Relaxed structures from a DFT study of interstitial O near the interface of amorphous Al2O3 on amorphous InGaZn4O7

They can include metastable forms and reference structures, such as a clean host or a free molecule. Learned potentials proposed many of the starting structures, and made any amorphous part.

A periodic cell (Al52Ga11In11O156Zn44, charge +1, net moment 1 μB), relaxed in r2SCAN:
274
Lattice="11 0 0 0 11 0 0 0 25.5228" pbc="T T T"
O 2.202 0.373 0.072
Al 3.646 1.404 0.065
Zn 0.523 1.304 0.203
O 5.595 3.97 0.17
O 8.582 7.731 0.163
Zn 4.955 8.3 0.237
Al 10.684 4.567 0.338
Zn 2.358 6.921 0.256
Ga 6.677 0.514 0.506
Zn 10.547 7.906 0.479
O 7.173 9.796 0.564
In 7.562 5.811 0.675
O 3.164 8.842 0.826
Zn 8.622 2.335 1.409
O 2.96 5.582 1.488
O 6.035 7.181 1.485
O 3.982 1.903 1.729
O 10.417 1.569 1.842
O 6.889 1.386 2.116
O 7.768 4.007 2.083
O 10.835 4.469 2.137
O 0.805 7.629 2.127
In 7.731 8.485 2.106
In 5.716 3.213 2.269
Zn 4.436 6.506 2.407
Zn 1.319 5.738 2.555
O 8.697 6.645 2.618
Zn 2.331 8.869 2.629
Zn 10.699 10.906 2.785
Ga 3.049 0.96 3.039
O 9.525 9.385 2.986
O 1.665 10.68 3.062
Zn 0.325 2.792 3.171
O 4.876 4.874 3.352
Zn 10.436 7.676 3.546
O 3.788 7.907 3.646
In 8.941 4.836 3.651
O 6.947 9.62 3.674
Zn 6.315 0.629 3.833
O 2.151 2.423 3.821
O 4.392 10.993 3.844
O 5.529 2.492 4.378
Zn 5.257 8.96 4.423
O 1.929 5.487 4.453
In 3.397 3.872 4.645
Ga 8.658 10.022 4.618
O 10.19 3.375 4.726
O 10.295 0.181 4.807
Zn 5.731 5.767 4.857
O 0.931 8.392 4.877
O 9.939 6.324 5.083
Zn 2.605 7.312 5.102
Zn 1.072 10.348 5.116
O 7.554 5.026 5.291
O 7.696 0.461 5.383
O 6.341 7.396 5.609
Zn 4.293 0.536 5.708
In 0.371 4.839 5.761
O 8.905 8.665 5.846
Zn 9.434 1.573 5.924
Ga 8.124 6.871 5.933
O 4.638 4.636 6.098
O 2.44 0.225 6.198
In 6.451 3.241 6.151
O 5.09 9.773 6.195
In 10.755 7.974 6.608
O 1.825 3.579 6.655
O 3.305 7.751 6.865
Zn 6.657 10.804 6.914
O 5.405 1.458 7.047
Zn 1.516 1.653 6.997
O 8.195 2.475 7.15
Zn 5.361 8.193 7.273
O 0.593 6.184 7.437
Zn 2.776 9.608 7.446
O 10.698 1.49 7.58
O 0.783 9.46 7.561
O 8.723 6.879 7.756
Zn 4.679 5.104 7.97
O 6.273 4.051 8.197
Zn 2.352 6.799 8.234
O 6.711 9.551 8.41
Ga 1.983 3.828 8.514
O 5.597 6.744 8.522
Zn 4.234 1.183 8.578
Zn 9.734 2.881 8.561
Zn 0.044 10.856 8.642
Zn 7.001 2.35 8.778
O 2.558 2.105 8.879
Zn 7.311 5.629 8.851
Zn 10.251 5.737 8.933
O 3.862 10.291 8.932
O 3.124 5.116 9.119
In 8.359 8.499 9.17
O 8.798 4.479 9.338
O 0.396 4.01 9.399
O 9.493 10.161 9.673
O 5.702 1.399 9.919
O 2.385 7.708 9.877
O 8.561 2.048 10.06
Zn 5.68 10.219 10.076
O 10.415 7.162 10.24
O 1.159 10.974 10.26
O 7.511 7.063 10.419
Zn 5.502 7.262 10.391
In 2.833 9.602 10.7
Ga 8.547 0.382 10.819
In 2.149 1.697 10.978
Ga 1.062 7.263 11.045
Ga 8.418 3.682 11.105
Zn 3.451 5.108 11.22
O 4.767 8.832 11.244
O 6.595 3.913 11.323
O 7.172 10.337 11.321
Ga 5.409 2.478 11.377
Zn 0.401 4.398 11.364
Zn 10.773 9.996 11.407
O 3.704 3.186 11.491
Zn 8.965 6.944 11.737
O 3.498 0.309 11.8
O 9.6 4.944 11.828
O 4.93 6.137 11.934
O 1.687 5.767 12.031
O 1.175 8.814 12.029
O 0.717 2.663 12.142
O 9.756 0.426 12.187
O 9.382 8.655 12.628
Zn 6.466 5.305 12.759
O 8.446 2.646 12.863
Zn 4.733 7.835 12.987
Zn 7.72 9.575 13.019
O 5.64 1.622 13.108
Ga 10.179 1.992 13.126
Al 4.126 0.526 13.407
O 7.997 6.234 13.598
Zn 10.993 8.583 13.679
Zn 9.661 5.279 13.786
O 2.998 7.526 13.853
Zn 4.31 3.262 14.044
Al 1.989 6.066 14.002
Ga 7.108 2.424 14.1
Zn 1.575 2.686 14.128
O 6.328 8.311 14.112
O 2.727 4.428 14.202
O 0.203 6.67 14.202
O 3.196 1.661 14.272
O 6.182 4.075 14.315
O 4.22 9.977 14.327
O 0.212 1.24 14.394
O 10.518 3.718 14.371
O 7.191 10.624 14.602
O 1.228 9.611 14.815
Al 2.848 8.908 14.928
Al 7.57 7.309 14.967
Al 5.769 9.752 15.267
Al 0.369 10.991 15.534
O 7.792 1.883 15.746
O 9.047 7.828 15.827
O 9.711 10.424 15.941
Al 8.12 0.174 15.964
Al 5.893 4.769 16.042
O 4.348 5.696 15.998
O 1.801 5.99 15.953
Al 0.173 6.709 16.032
O 4.589 3.248 16.134
Al 10.752 3.769 16.092
Al 2.951 4.441 16.123
O 1.489 3.246 16.236
O 6.841 6.362 16.241
O 5.311 0.152 16.562
O 10.085 5.414 16.557
O 3.183 8.396 16.571
O 6.348 8.891 16.716
O 0.924 0.508 17.042
O 7.39 4.144 16.962
Al 9.739 8.968 16.954
Al 4.841 1.789 17.088
O 0.335 8.184 17.056
O 9.848 2.85 17.223
Al 3.527 6.487 17.401
Al 1.62 1.98 17.501
Al 7.961 2.528 17.507
Al 8.515 5.391 17.501
O 7.724 0.011 17.714
Al 6.41 7.458 17.812
Al 1.928 8.643 17.825
O 3.294 1.556 17.94
O 3.055 4.722 17.916
Al 6.069 10.242 17.993
O 6.167 2.338 18.19
O 5.027 6.534 18.448
O 7.785 6.619 18.571
O 2.444 7.188 18.615
O 9.489 9.451 18.652
O 2.273 10.04 18.809
O 1.086 2.92 18.898
O 8.791 1.89 19.086
Al 10.19 3.076 19.075
O 9.165 4.58 19.058
O 5.956 8.811 19.105
Al 8.914 0.131 19.22
Al 3.363 0.356 19.241
O 5.115 0.144 19.349
Al 2.465 4.139 19.445
Al 5.752 3.116 19.698
Al 10.035 8.528 20.041
O 3.949 3.147 20.107
O 6.452 4.713 20.057
O 1.133 5.28 20.06
Al 8.208 5.639 20.128
Al 5.176 5.934 20.106
O 0.757 8.41 20.052
O 10.738 0.234 20.296
Al 2.027 6.934 20.309
O 9.375 7.015 20.441
Al 1.239 10.128 20.372
Al 5.006 8.677 20.601
O 7.765 10.782 20.56
O 3.549 5.631 20.681
O 2.482 0.409 20.784
Al 6.126 0.357 20.907
O 10.518 3.04 20.914
O 3.278 8.374 20.987
O 5.933 2.097 21.133
O 5.757 7.172 21.264
Al 0.517 4.382 21.423
Al 10.74 1.454 21.643
O 9.608 9.213 21.64
O 5.282 10.006 21.695
Al 4.308 2.662 21.841
O 2.123 3.747 22.036
O 8.348 5.602 21.984
O 1.782 6.699 22.131
Al 9.048 7.329 22.16
Al 8.439 10.474 22.23
O 1.163 9.795 22.332
O 9.239 1.142 22.498
Al 3.183 5.318 22.484
Al 2.422 0.333 22.568
Al 2.584 8.368 22.649
O 3.992 1.196 22.763
O 4.687 4.139 22.814
O 1.07 1.519 22.922
O 10.713 4.855 22.94
O 7.669 8.059 22.94
O 6.858 0.332 22.983
Al 6.066 7.278 23.08
Al 8.881 4.652 23.347
O 4.194 6.845 23.3
O 10.402 7.495 23.308
O 7.535 3.399 23.355
Al 10.653 9.291 23.403
Al 5.105 10.572 23.436
Al 7.914 1.686 23.535
O 3.279 9.923 23.563
Al 0.767 6.347 23.668
Al 1.655 3.246 23.788
O 9.026 9.976 23.89
Al 6.051 4.263 23.979
O 2.187 5.089 24.035
O 6.686 5.896 24.102
O 5.805 8.878 24.123
O 1.851 7.94 24.22
Al 7.762 8.93 24.577
O 3.064 2.8 24.769
O 4.211 6.6 24.771
O 5.079 0.472 25.089
O 0.383 3.137 25.081
O 9.066 4.724 25.137
O 0.296 9.627 25.119
Al 2.123 9.622 25.096
O 8.028 1.528 25.261
O 0.351 6.143 25.447
Zn 3.637 4.517 25.505

A periodic cell (Al52Ga11In11O156Zn44), relaxed in r2SCAN:
274
Lattice="11 0 0 0 11 0 0 0 25.5228" pbc="T T T"
Al 3.601 1.388 0.043
O 2.173 0.337 0.073
Zn 3.475 4.374 0.138
Zn 2.524 6.886 0.174
O 8.598 7.732 0.215
Zn 5.021 8.395 0.238
Zn 0.55 1.34 0.252
O 5.447 3.943 0.264
Al 10.628 4.586 0.324
Ga 6.649 0.495 0.519
Zn 10.588 7.883 0.486
O 7.09 9.753 0.564
O 3.197 8.841 0.819
In 7.595 5.815 0.862
Zn 8.611 2.287 1.462
O 2.926 5.599 1.519
O 6.027 7.173 1.476
O 3.935 1.895 1.71
O 10.412 1.56 1.881
O 6.858 1.364 2.128
O 7.745 3.965 2.126
O 10.766 4.495 2.136
O 0.762 7.652 2.149
In 7.729 8.502 2.138
In 5.674 3.18 2.327
Zn 4.431 6.513 2.42
Zn 1.262 5.769 2.535
Zn 2.32 8.87 2.616
O 8.618 6.618 2.665
Zn 10.71 10.905 2.847
Ga 3.028 0.952 3.047
O 9.503 9.393 3.006
O 1.659 10.669 3.069
Zn 0.327 2.818 3.166
O 4.866 4.881 3.359
Zn 10.439 7.714 3.604
O 3.767 7.91 3.637
In 8.94 4.812 3.697
O 6.92 9.594 3.689
O 2.147 2.442 3.804
O 4.388 10.992 3.82
Zn 6.307 0.61 3.856
O 5.476 2.494 4.413
O 1.902 5.481 4.431
Zn 5.211 8.984 4.446
Ga 8.633 10.03 4.644
O 10.209 3.376 4.737
In 3.383 3.879 4.675
O 10.284 0.17 4.839
Zn 5.729 5.766 4.867
O 0.908 8.386 4.896
O 9.928 6.317 5.082
Zn 2.58 7.298 5.088
Zn 1.039 10.332 5.225
O 7.548 5.014 5.314
O 7.657 0.454 5.377
O 6.354 7.398 5.593
Zn 4.309 0.583 5.684
In 0.373 4.849 5.773
O 8.916 8.659 5.845
Zn 9.441 1.588 5.931
Ga 8.126 6.874 5.939
O 4.627 4.664 6.109
O 2.461 0.271 6.178
In 6.447 3.248 6.19
O 5.023 9.779 6.222
O 1.841 3.598 6.659
In 10.753 7.978 6.652
O 3.277 7.72 6.834
Zn 6.628 10.801 6.918
Zn 1.529 1.668 7.01
O 5.41 1.471 7.056
O 8.211 2.488 7.147
Zn 5.366 8.158 7.247
Zn 2.883 9.618 7.378
O 0.587 6.182 7.451
O 0.819 9.515 7.485
O 10.726 1.503 7.604
O 8.746 6.896 7.759
Zn 4.682 5.125 7.987
O 6.247 4.042 8.223
Zn 2.364 6.809 8.233
O 6.754 9.608 8.427
Zn 9.716 2.885 8.539
Ga 1.986 3.845 8.52
O 5.599 6.762 8.545
Zn 4.244 1.193 8.577
Zn 0.074 10.86 8.635
Zn 7.003 2.346 8.779
O 2.578 2.132 8.892
Zn 7.299 5.63 8.856
Zn 10.243 5.735 8.944
O 3.867 10.309 8.932
O 3.121 5.129 9.141
In 8.349 8.516 9.169
O 8.795 4.481 9.34
O 0.401 4.016 9.405
O 9.532 10.151 9.682
O 5.703 1.394 9.933
O 2.386 7.726 9.868
O 8.572 2.047 10.065
Zn 5.699 10.233 10.069
O 10.434 7.16 10.246
O 1.18 10.981 10.258
O 7.527 7.081 10.434
Zn 5.52 7.289 10.396
In 2.854 9.615 10.686
Ga 8.571 0.379 10.812
In 2.164 1.704 10.972
Ga 1.08 7.27 11.043
Ga 8.43 3.684 11.093
Zn 3.474 5.113 11.21
O 6.611 3.909 11.338
O 4.774 8.851 11.257
O 7.192 10.351 11.332
Ga 5.425 2.476 11.38
Zn 0.413 4.404 11.358
Zn 10.797 10 11.394
O 3.724 3.191 11.531
Zn 8.985 6.952 11.731
O 3.49 0.317 11.822
O 9.612 4.944 11.826
O 4.941 6.141 11.94
O 1.701 5.773 12.031
O 1.191 8.819 12.031
O 0.739 2.67 12.147
O 9.781 0.428 12.183
O 9.39 8.651 12.643
Zn 6.479 5.314 12.75
O 8.461 2.645 12.868
Zn 4.739 7.84 12.978
Zn 7.734 9.58 13.011
O 5.649 1.621 13.12
Ga 10.194 1.993 13.117
Al 4.132 0.53 13.419
O 8.008 6.232 13.6
Zn 0.008 8.589 13.665
Zn 9.671 5.279 13.773
O 3.006 7.531 13.851
Zn 4.323 3.267 14.011
Al 1.995 6.072 13.976
Ga 7.121 2.427 14.096
Zn 1.594 2.686 14.108
O 6.335 8.306 14.116
O 2.748 4.439 14.185
O 0.207 6.674 14.186
O 3.214 1.665 14.303
O 6.198 4.078 14.31
O 4.229 9.979 14.337
O 0.222 1.243 14.394
O 10.534 3.72 14.355
O 7.209 10.615 14.605
O 1.238 9.605 14.819
Al 2.859 8.906 14.928
Al 7.589 7.311 14.957
Al 5.784 9.747 15.258
Al 0.374 10.986 15.522
O 7.791 1.878 15.75
O 9.061 7.828 15.832
O 1.808 5.998 15.927
O 9.721 10.424 15.948
Al 8.129 0.172 15.966
Al 5.906 4.767 16.03
O 4.377 5.72 15.975
Al 0.178 6.711 16.012
O 4.609 3.262 16.132
Al 10.764 3.767 16.073
Al 2.969 4.463 16.084
O 1.507 3.253 16.207
O 6.888 6.354 16.247
O 10.094 5.41 16.536
O 5.332 0.159 16.554
O 3.191 8.393 16.576
O 6.348 8.886 16.713
O 0.939 0.496 17.029
O 7.396 4.137 16.954
Al 9.753 8.966 16.959
Al 4.861 1.798 17.082
O 0.344 8.174 17.06
O 9.865 2.834 17.197
Al 1.642 1.971 17.45
Al 3.558 6.505 17.385
Al 7.971 2.53 17.505
Al 8.512 5.404 17.464
O 7.732 0.001 17.716
Al 6.44 7.46 17.812
Al 1.931 8.634 17.831
O 3.305 1.547 17.918
O 3.068 4.75 17.866
Al 6.074 10.241 17.984
O 6.177 2.342 18.203
O 5.06 6.528 18.438
O 7.805 6.609 18.574
O 2.476 7.189 18.619
O 9.493 9.439 18.659
O 1.106 2.92 18.84
O 2.259 10.04 18.809
Al 10.213 3.066 19.043
O 9.196 4.57 19.014
O 8.811 1.886 19.072
O 5.985 8.812 19.101
Al 8.917 0.126 19.221
Al 3.354 0.354 19.23
O 5.105 0.133 19.328
Al 2.471 4.116 19.353
Al 5.742 3.125 19.712
O 3.934 3.186 20.033
Al 10.038 8.515 20.048
O 6.495 4.71 20.075
O 1.219 5.252 20.066
Al 8.259 5.595 20.114
Al 5.239 5.955 20.104
O 0.764 8.4 20.062
O 10.711 0.218 20.311
Al 2.105 6.92 20.32
O 9.382 6.995 20.438
Al 1.231 10.128 20.375
Al 5.039 8.691 20.599
O 7.755 10.809 20.559
O 3.63 5.689 20.707
O 2.468 0.424 20.776
Al 6.106 0.39 20.888
O 10.575 3.028 20.864
O 3.311 8.397 20.977
O 5.841 2.103 21.135
O 5.838 7.2 21.255
Al 0.633 4.307 21.409
Al 10.708 1.464 21.646
O 9.574 9.189 21.646
O 5.285 10.032 21.678
Al 4.12 2.711 21.817
O 2.289 3.671 22.024
O 8.527 5.475 21.976
O 1.861 6.707 22.134
Al 9.12 7.247 22.168
Al 8.438 10.503 22.223
O 1.16 9.791 22.328
O 9.204 1.171 22.506
Al 3.256 5.345 22.495
Al 2.388 0.358 22.576
Al 2.602 8.388 22.636
O 3.955 1.212 22.767
O 4.657 4.141 22.799
O 1.021 1.533 22.904
O 6.852 0.326 22.99
O 0.112 4.705 23.015
Al 6.085 7.254 23.078
O 7.752 7.858 23.053
O 4.265 6.86 23.286
O 10.482 7.45 23.268
Al 10.649 9.257 23.39
Al 5.096 10.6 23.41
O 7.296 3.311 23.468
Al 8.264 4.803 23.535
Al 7.884 1.666 23.578
O 3.282 9.93 23.553
Al 0.841 6.3 23.665
Al 1.534 3.373 23.771
O 9.006 9.947 23.873
O 6.727 5.723 24.017
Al 5.827 4.17 24.09
O 2.335 5.134 24.082
O 5.857 8.884 24.06
O 1.911 7.926 24.219
Al 7.773 8.89 24.589
O 2.945 2.763 24.756
O 4.382 6.638 24.757
O 5.061 0.48 25.078
O 0.295 9.57 25.09
Al 2.121 9.595 25.093
O 0.362 3.147 25.162
O 8.991 4.762 25.153
O 8.044 1.473 25.299
O 0.369 6.123 25.44

A periodic cell (Al52Ga11In11O156Zn44, charge -1, net moment 1 μB), relaxed in r2SCAN:
274
Lattice="11 0 0 0 11 0 0 0 25.5228" pbc="T T T"
Al 3.648 1.355 0.021
Zn 0.514 1.338 0.152
Zn 3.342 4.437 0.173
O 8.49 7.658 0.199
Al 10.651 4.596 0.338
Ga 6.744 0.516 0.432
O 5.327 4.277 0.415
Zn 10.455 7.915 0.383
Zn 5.085 8.695 0.413
Zn 2.167 7.049 0.45
In 7.411 5.749 0.565
O 6.992 9.714 0.588
O 3.2 8.888 0.813
Zn 8.616 2.364 1.348
O 2.868 5.67 1.544
O 5.995 7.2 1.46
O 3.927 1.904 1.686
O 10.451 1.625 1.832
O 6.851 1.438 2.039
O 7.747 4.059 2.037
O 10.792 4.514 2.144
O 0.834 7.674 2.083
In 7.724 8.442 2.133
In 5.66 3.246 2.297
Zn 4.43 6.524 2.383
Zn 1.24 5.777 2.649
Zn 2.341 8.939 2.643
O 8.789 6.749 2.792
Zn 10.704 10.964 2.788
O 9.499 9.468 2.93
Ga 3.038 0.992 3.039
O 1.66 10.722 3.054
Zn 0.332 2.819 3.165
O 4.817 4.915 3.388
Zn 10.426 7.758 3.522
In 8.944 4.855 3.638
O 3.771 7.936 3.633
O 6.92 9.609 3.651
O 4.398 0.02 3.804
Zn 6.323 0.644 3.773
O 2.159 2.472 3.814
O 5.522 2.519 4.373
Zn 5.234 8.994 4.434
O 1.89 5.496 4.495
Ga 8.639 10.05 4.59
O 10.194 3.387 4.713
In 3.379 3.901 4.702
O 10.289 0.198 4.806
O 0.894 8.398 4.829
Zn 5.719 5.784 4.868
Zn 2.581 7.326 5.081
O 9.946 6.296 5.185
Zn 1.023 10.349 5.204
O 7.661 0.474 5.331
O 7.544 5.023 5.262
O 6.361 7.407 5.596
Zn 4.32 0.586 5.668
In 0.347 4.824 5.816
O 8.924 8.674 5.791
Zn 9.445 1.603 5.904
Ga 8.143 6.882 5.911
O 4.643 4.658 6.128
O 2.465 0.271 6.165
In 6.47 3.258 6.164
O 5.036 9.788 6.209
In 10.756 7.955 6.602
O 1.843 3.595 6.676
O 3.275 7.734 6.832
Zn 6.646 10.818 6.879
O 5.415 1.488 7.036
Zn 1.544 1.661 7.025
O 8.226 2.491 7.141
Zn 5.374 8.173 7.243
O 0.809 9.51 7.443
Zn 2.879 9.629 7.366
O 0.607 6.189 7.484
O 10.734 1.501 7.602
O 8.738 6.925 7.755
Zn 4.71 5.132 8.002
O 6.288 4.064 8.209
Zn 2.376 6.817 8.241
O 6.764 9.646 8.412
Zn 9.732 2.887 8.542
Ga 2.007 3.848 8.537
O 5.613 6.783 8.548
Zn 4.263 1.195 8.568
Zn 0.085 10.845 8.624
Zn 7.016 2.362 8.772
Zn 7.335 5.652 8.839
O 2.593 2.127 8.893
O 3.873 10.313 8.92
Zn 10.275 5.748 8.966
O 3.145 5.135 9.147
In 8.345 8.536 9.155
O 8.825 4.493 9.345
O 0.427 4.01 9.43
O 9.547 10.151 9.68
O 5.718 1.409 9.927
O 2.407 7.725 9.883
O 8.583 2.059 10.064
Zn 5.715 10.248 10.068
O 10.467 7.154 10.283
O 1.188 10.976 10.253
O 7.552 7.096 10.434
Zn 5.544 7.29 10.406
In 2.87 9.62 10.682
Ga 8.592 0.387 10.808
In 2.165 1.707 10.978
Ga 8.448 3.694 11.101
Ga 1.113 7.269 11.075
Zn 3.493 5.12 11.228
O 6.627 3.918 11.346
O 4.793 8.86 11.252
O 7.216 10.353 11.325
Ga 5.435 2.487 11.382
Zn 0.434 4.412 11.383
Zn 10.806 9.983 11.404
O 3.731 3.196 11.512
Zn 9.004 6.961 11.743
O 3.512 0.325 11.806
O 9.629 4.944 11.848
O 4.964 6.15 11.953
O 1.221 8.825 12.05
O 1.73 5.772 12.06
O 9.805 0.437 12.174
O 0.748 2.673 12.165
O 9.427 8.665 12.65
Zn 6.495 5.312 12.776
O 8.476 2.649 12.876
Zn 4.761 7.859 12.984
Zn 7.76 9.588 13.015
O 5.662 1.629 13.117
Ga 10.204 1.992 13.128
Al 4.149 0.536 13.408
O 8.027 6.242 13.608
Zn 0.036 8.587 13.696
Zn 9.688 5.284 13.802
O 3.035 7.532 13.875
Al 2.031 6.068 14.032
Ga 7.137 2.423 14.111
Zn 1.593 2.688 14.149
Zn 4.333 3.264 14.057
O 6.371 8.334 14.094
O 2.744 4.421 14.227
O 0.244 6.672 14.23
O 3.216 1.661 14.281
O 6.209 4.073 14.33
O 4.258 9.987 14.323
O 0.222 1.249 14.412
O 10.545 3.733 14.406
O 7.233 10.65 14.596
O 1.268 9.632 14.823
Al 2.886 8.924 14.935
Al 7.593 7.318 14.974
Al 5.816 9.767 15.256
Al 0.395 -0.001 15.551
O 7.829 1.893 15.758
O 9.079 7.813 15.833
O 9.74 10.415 15.942
Al 8.157 0.182 15.973
O 4.356 5.675 16.004
O 1.843 5.999 15.986
O 4.613 3.233 16.144
Al 10.783 3.767 16.127
Al 5.921 4.777 16.056
Al 0.21 6.711 16.059
Al 2.983 4.418 16.151
O 6.81 6.383 16.213
O 1.516 3.24 16.261
O 5.349 0.153 16.553
O 10.141 5.414 16.612
O 3.217 8.424 16.578
O 6.418 8.902 16.691
O 7.431 4.159 16.975
Al 9.757 8.961 16.962
O 0.938 0.529 17.055
Al 4.861 1.778 17.105
O 0.366 8.2 17.056
O 9.869 2.86 17.258
Al 3.529 6.47 17.409
Al 1.644 1.989 17.547
Al 7.983 2.523 17.53
Al 8.594 5.344 17.577
O 7.765 0.018 17.716
Al 6.442 7.446 17.788
Al 1.96 8.663 17.827
O 3.084 4.704 17.94
O 3.317 1.536 17.95
Al 6.113 10.244 17.983
O 6.192 2.335 18.191
O 5.049 6.528 18.419
O 7.806 6.59 18.565
O 2.445 7.197 18.611
O 9.496 9.415 18.657
O 2.268 10.045 18.834
O 1.113 2.927 18.937
O 8.796 1.885 19.104
Al 10.215 3.044 19.132
O 9.188 4.553 19.125
O 5.98 8.805 19.06
O 5.136 0.135 19.331
Al 8.973 0.125 19.261
Al 3.376 0.349 19.27
Al 2.539 4.181 19.522
Al 5.784 3.072 19.725
O 1.132 5.303 20.049
Al 10.035 8.486 20.046
O 3.991 3.088 20.14
O 6.474 4.676 20.052
Al 5.198 5.902 20.067
O 0.761 8.417 20.115
O 10.713 0.24 20.237
Al 8.202 5.618 20.183
Al 2.034 6.962 20.322
Al 1.216 10.144 20.419
O 9.395 6.968 20.451
O 3.557 5.578 20.601
Al 5.044 8.628 20.56
O 7.785 10.743 20.554
O 2.483 0.416 20.8
Al 6.157 0.308 20.89
O 10.554 2.994 20.959
O 3.316 8.34 20.965
O 5.978 2.038 21.144
O 5.856 7.136 21.161
Al 0.553 4.372 21.402
O 9.546 9.138 21.635
Al 10.749 1.386 21.702
O 5.297 9.961 21.659
Al 4.391 2.607 21.887
O 2.14 3.802 22.026
O 8.368 5.619 22.041
O 1.84 6.674 22.134
Al 9.05 7.327 22.182
Al 8.408 10.386 22.262
O 0.98 10.06 22.358
Al 3.249 5.346 22.485
Al 2.385 0.322 22.59
O 9.34 0.88 22.576
Al 2.982 8.08 22.75
O 4.004 1.137 22.79
O 8.386 3.133 22.841
O 4.619 4.136 22.783
O 10.839 4.901 22.938
O 6.89 0.203 23.006
O 1.108 1.614 22.954
O 7.611 7.923 22.985
O 4.206 6.826 23.13
Al 5.971 7.165 23.051
Al 9.081 4.635 23.291
O 10.449 7.505 23.303
Al 10.634 9.322 23.386
Al 5.111 10.538 23.4
O 3.279 9.845 23.495
Al 7.941 1.626 23.579
Al 0.842 6.374 23.666
Al 1.68 3.272 23.754
O 8.973 9.811 23.936
O 6.573 2.713 24.051
O 2.265 5.108 24.094
O 6.499 5.78 24.131
O 5.746 8.812 24.116
Al 5.728 4.197 24.166
O 1.962 7.871 24.249
Al 7.664 8.83 24.566
O 3.097 2.782 24.744
Al 2.135 9.592 25.014
O 5.072 0.372 25.114
O 0.444 3.204 25.113
O 9.042 4.724 25.097
O 0.314 9.553 25.101
O 8.312 1.265 25.303
O 0.319 6.164 25.436
O 2.18 0.357 25.471
